Computed properties of YAg3Ge (P4mm)

This crystal was modelled from YPt3Ge (P4mm; itself a constructed crystal) by replacing Pt by Ag.

r2SCAN: meta-GGA DFT (our DFT code), gave the structure
HSE06: hybrid DFT (our DFT code), relaxed for itself

Computing times, on virtual CPUs of a shared AMD EPYC server
Method | k-points | One run
r2SCAN (our DFT code) | 9×9×6 | 49 s on 1 CPU
r2SCAN+SOC (our DFT code) | 9×9×6 | 78 s on 1 CPU
HSE06 (our DFT code) | 7×7×5 | 44 s on 4 CPUs
One run is the wall time to compute the 5-atom cell from scratch, at fixed geometry with those k-points, plus any analysis of its bands, orbitals and charges, which differs between methods.

The plasma energy is the unscreened one, from the bands' slopes on the Fermi surface, which was sampled on a fine grid of its own, and not on the k-mesh. It is not the plasmon's energy, which is shifted by transitions between bands. Among metals that have been measured, Drude fits to optical data mostly come within 10% of such values for simple and noble metals. They are up to about 40% lower for transition metals and their compounds, and lower still for strongly correlated ones. The mean over directions is a root mean square. The product ρλ of resistivity and mean free path follows from the Fermi surface alone, which was sampled on a fine grid of its own, and not on the k-mesh. It assumes one mean free path λ for all electrons, and gives neither ρ nor λ by itself. The smaller it is, the less resistivity a thin film's or wire's surfaces add. As a guide to real films it is rough: among metals that have been measured, fits to resistivity against thickness match it for some, and are larger for most, at times tenfold. The mean over directions is a harmonic one. HSE06 tends to make a metal's bands too wide and its moments too large, so a GGA is often nearer to measurement.

data_YAg3Ge
_symmetry_space_group_name_H-M 'P4mm'
_symmetry_Int_Tables_number 99
_cell_length_a 4.094
_cell_length_b 4.094
_cell_length_c 6.107
_cell_angle_alpha 90
_cell_angle_beta 90
_cell_angle_gamma 90
loop_
_atom_site_label
_atom_site_fract_x
_atom_site_fract_y
_atom_site_fract_z
Ge1 0.5 0.5 0.721
Y1 0 0 0.8755
Ag1 0.5 0.5 0.1313
Ag2 0 0.5 0.4368

At 0 K, PBEsol in our DFT code finds an imaginary vibration in a supercell of 540 atoms, which may only come from too few k-points, though PBEsol in the program VASP finds no imaginary vibration at the zone centre.

Property | Method and value
Formation energy (eV/atom) | r2SCAN gives −0.244, HSE06 gives −0.250
Volume per atom (Å³) | r2SCAN gives 20.47, HSE06 gives 20.79
Drude plasma energy (mean over directions), in eV | r2SCAN gives 4.22
Resistivity times mean free path, ρλ (mean over directions), in 10⁻¹⁶ Ω m² | r2SCAN gives 15.7

It has no band gap in r2SCAN. It has none in HSE06 either. GAM in the program VASP disagrees on the formation energy, giving −0.009 eV/atom.